Relaxed structures: I4/mcm W5Si3(110) on P3221 SiO2(01-11)

1 cell of W5Si3(110) on 1 of SiO2(01-11), with [001] along [2-1-10]; the film is strained by +0.8% and −1.0% in the plane and +0.2% along its normal. The learned potential PET-MAD placed the film on the substrate, for up to three pairs of terminations. DFT then relaxed up to 6 Å on each side of the interface, with the rest of the substrate held and the rest of the film rigid, and the same atoms of each slab alone.

The strained slab of I4/mcm W5Si3(110) alone (12 Si and 20 W atoms), relaxed in r2SCAN+rVV10:
32
Lattice="4.874 0 0 2.437 6.8404 0 0 0 25.92" pbc="T T F"
Si 1.368 0.617 6.573
W 3.797 1.892 6.845
W 6.249 6.182 6.844
W 1.346 3.059 7.666
W 3.826 5.015 7.665
W 2.579 0.631 9.054
W 5.029 0.604 9.053
Si 3.804 2.931 9.071
Si 6.241 5.144 9.07
W 1.357 3.019 10.379
W 3.813 5.056 10.379
Si 1.367 0.617 11.345
W 3.795 1.989 11.433
W 6.251 6.085 11.433
Si 2.586 4.037 12.448
Si 5.023 4.037 12.448
W 1.367 1.99 13.455
W 3.804 6.085 13.455
Si 3.804 0.617 13.562
W 3.807 3.025 14.486
W 6.242 5.048 14.485
W 2.585 0.617 15.807
W 5.023 0.618 15.808
Si 1.369 2.935 15.85
Si 3.803 5.138 15.85
W 3.805 2.974 17.236
W 6.241 5.1 17.236
Si 3.803 0.618 18.194
W 1.364 1.99 18.18
W 3.805 6.089 18.182
Si 2.58 4.039 19.291
Si 5.019 4.042 19.296

The interface (36 O, 30 Si and 20 W atoms), relaxed in r2SCAN+rVV10:
86
Lattice="4.874 0 0 2.437 6.8404 0 0 0 48" pbc="T T F"
O 3.545 5.478 7.251
O 1.808 3.472 8.05
Si 2.731 4.816 8.365
O 4.761 1.616 8.515
Si 1.31 2.265 8.935
O 2.303 0.99 9.064
Si 3.807 0.562 9.221
O 6.52 5.864 9.154
O 3.58 4.306 9.723
O 1.1 2.708 10.496
O 4.152 0.84 11.166
Si 3.594 4.703 11.255
O 4.586 5.973 11.538
Si 5.047 2.236 11.688
O 2.179 5.136 11.889
O 4.017 3.386 12.117
Si 6.034 6.329 12.109
O 1.107 1.922 12.944
O 5.981 6.646 13.684
Si 1.132 2.183 14.539
O 4.112 5.115 14.688
O 2.092 3.445 14.86
Si 5.047 6.402 14.975
O 4.529 2.519 15.09
O 1.675 0.849 15.262
Si 3.569 3.78 15.41
O 5.981 6.158 16.265
O 3.544 4.042 17.006
Si 6.006 6.419 17.861
O 1.675 2.51 18.009
O 4.529 0.84 18.181
Si 2.61 3.797 18.296
O 4.529 6.755 18.411
O 6.549 5.085 18.584
Si 1.132 1.176 18.732
O 3.544 3.553 19.587
O 1.107 1.437 20.328
Si 3.58 3.836 21.181
O 6.569 6.772 21.416
O 4.535 5.109 21.476
Si 5.076 1.225 21.653
O 2.094 4.165 21.703
O 4.141 2.519 21.91
Si 6.006 5.411 22.071
O 1.178 1.036 22.916
O 5.957 5.555 23.671
Si 1.204 1.284 24.521
O 2.193 2.511 24.881
Si 5.104 5.465 25.032
O 4.593 1.562 25.068
O 4.234 4.126 25.105
O 4.155 6.749 25.198
Si 3.609 2.717 25.713
O 6.194 5.582 26.259
Si 2.063 4.657 27.435
Si 0.828 1.266 28.295
W 3.275 2.678 28.285
W 5.683 6.756 28.444
W 5.589 3.672 29.282
W 3.393 5.701 29.26
W 2.047 1.248 30.667
W 4.487 1.237 30.678
Si 3.233 3.547 30.672
Si 5.737 5.768 30.71
W 5.683 3.629 32.025
W 3.275 5.693 32.01
Si 0.835 1.252 32.964
W 3.264 2.64 33.071
W 5.701 6.734 33.071
Si 2.046 4.687 34.078
Si 4.483 4.687 34.078
W 5.701 2.64 35.084
W 3.264 6.734 35.084
Si 3.264 1.267 35.191
W 3.266 3.674 36.116
W 5.702 5.699 36.117
W 2.052 1.259 37.447
W 4.48 1.276 37.443
Si 5.684 3.587 37.462
Si 3.284 5.788 37.461
W 3.181 3.647 38.864
W 5.788 5.726 38.865
W 5.662 2.653 39.757
W 3.3 6.721 39.758
Si 3.269 1.266 39.866
Si 4.484 4.688 40.814

The strained slab of I4/mcm W5Si3(110) alone (12 Si and 20 W atoms), relaxed in r2SCAN+rVV10:
32
Lattice="4.874 0 0 2.437 6.8404 0 0 0 26.88" pbc="T T F"
Si 2.029 4.663 6.74
Si 0.811 1.243 7.598
W 3.213 2.629 7.796
W 5.718 6.697 7.795
W 5.557 3.667 8.656
W 3.374 5.659 8.656
W 4.476 1.222 10.032
W 2.018 1.263 10.032
Si 3.229 3.551 10.071
Si 5.702 5.775 10.071
W 5.669 3.638 11.387
W 3.263 5.688 11.387
Si 0.81 1.243 12.326
W 3.247 2.616 12.432
W 5.684 6.71 12.432
Si 2.029 4.663 13.438
Si 4.466 4.663 13.438
W 5.684 2.616 14.445
W 3.247 6.71 14.444
Si 3.247 1.243 14.552
W 3.249 3.65 15.477
W 5.685 5.675 15.477
W 2.035 1.235 16.807
W 4.463 1.252 16.803
Si 5.668 3.563 16.822
Si 3.267 5.764 16.821
W 3.164 3.623 18.225
W 5.771 5.702 18.225
W 5.645 2.628 19.118
W 3.283 6.697 19.119
Si 3.252 1.242 19.226
Si 4.467 4.664 20.174

The interface (36 O, 30 Si and 20 W atoms), relaxed in r2SCAN+rVV10:
86
Lattice="4.874 0 0 2.437 6.8404 0 0 0 46.08" pbc="T T F"
O 3.545 5.478 6.55
O 1.808 3.472 7.349
Si 2.731 4.816 7.664
O 4.761 1.616 7.814
Si 1.31 2.265 8.235
O 2.303 0.99 8.363
Si 3.807 0.562 8.52
O 6.52 5.864 8.453
O 3.58 4.306 9.022
O 1.1 2.708 9.795
O 4.152 0.84 10.466
Si 3.594 4.703 10.554
O 4.586 5.973 10.837
Si 5.047 2.236 10.988
O 2.179 5.136 11.189
O 4.017 3.386 11.416
Si 6.034 6.329 11.408
O 1.107 1.922 12.243
O 5.981 6.646 12.983
Si 1.132 2.183 13.838
O 4.112 5.115 13.987
O 2.092 3.445 14.159
Si 5.047 6.402 14.274
O 4.529 2.519 14.389
O 1.675 0.849 14.561
Si 3.569 3.78 14.71
O 5.981 6.158 15.565
O 3.544 4.042 16.305
Si 6.006 6.419 17.16
O 1.675 2.51 17.308
O 4.529 0.84 17.481
Si 2.61 3.797 17.596
O 4.529 6.755 17.711
O 6.549 5.085 17.883
Si 1.132 1.176 18.031
O 3.544 3.553 18.886
O 1.107 1.437 19.627
Si 3.559 3.822 20.482
O 6.536 6.753 20.54
O 4.516 5.09 20.772
Si 5.023 1.191 20.908
O 2.072 4.16 21.003
O 4.091 2.478 21.187
Si 5.999 5.436 21.298
O 1.004 0.914 22.244
O 5.993 5.762 22.881
O 4.076 4.145 23.663
Si 1.146 1.188 23.838
O 2.181 2.406 24.034
Si 5.04 5.373 24.123
O 4.622 1.654 24.521
O 4.139 6.665 24.52
Si 3.586 2.921 24.632
O 5.982 4.843 25.331
Si 3.419 3.845 26.842
Si 5.824 4.171 26.867
Si 4.529 0.604 27.868
W 2.1 1.941 28.025
W 4.511 6.133 28.039
W 4.573 2.932 28.91
W 2.174 5.1 28.868
W 0.928 0.624 30.307
W 3.378 0.581 30.307
Si 2.188 2.939 30.302
Si 4.587 5.109 30.304
W 2.17 5.039 31.644
W 4.58 3.013 31.652
Si 4.595 0.609 32.582
W 2.158 1.982 32.689
W 4.595 6.076 32.689
Si 3.377 4.029 33.696
Si 5.814 4.029 33.696
W 4.595 1.982 34.7
W 7.033 6.078 34.699
Si 2.158 0.608 34.787
W 2.161 3.003 35.742
W 4.597 5.054 35.742
W 0.95 0.608 37.067
W 3.37 0.61 37.069
Si 4.599 2.956 37.067
Si 2.158 5.103 37.064
W 2.162 2.929 38.441
W 4.598 5.135 38.437
W 4.596 1.878 39.278
W 7.034 6.183 39.277
Si 2.157 0.61 39.522

The strained slab of I4/mcm W5Si3(110) alone (12 Si and 20 W atoms), relaxed in r2SCAN+rVV10:
32
Lattice="4.874 0 0 2.437 6.8404 0 0 0 25.92" pbc="T T F"
Si 3.392 4.048 6.676
Si 5.829 4.049 6.706
Si 4.611 0.628 7.649
W 2.197 1.977 7.765
W 4.586 6.12 7.766
W 4.586 2.991 8.725
W 2.198 5.106 8.725
W 0.947 0.646 10.08
W 3.399 0.61 10.08
Si 2.179 2.933 10.082
Si 4.604 5.164 10.082
W 4.597 3.039 11.428
W 2.187 5.057 11.428
Si 4.611 0.628 12.36
W 2.174 2.001 12.467
W 4.611 6.096 12.467
Si 3.392 4.048 13.473
Si 5.829 4.048 13.474
W 4.611 2.001 14.478
W 2.174 6.097 14.477
Si 2.173 0.627 14.565
W 2.176 3.022 15.52
W 4.613 5.073 15.52
W 0.965 0.627 16.845
W 3.386 0.629 16.847
Si 4.614 2.975 16.844
Si 2.173 5.122 16.841
W 2.177 2.948 18.218
W 4.614 5.154 18.215
W 4.611 1.897 19.055
W 7.05 6.202 19.054
Si 2.172 0.629 19.299
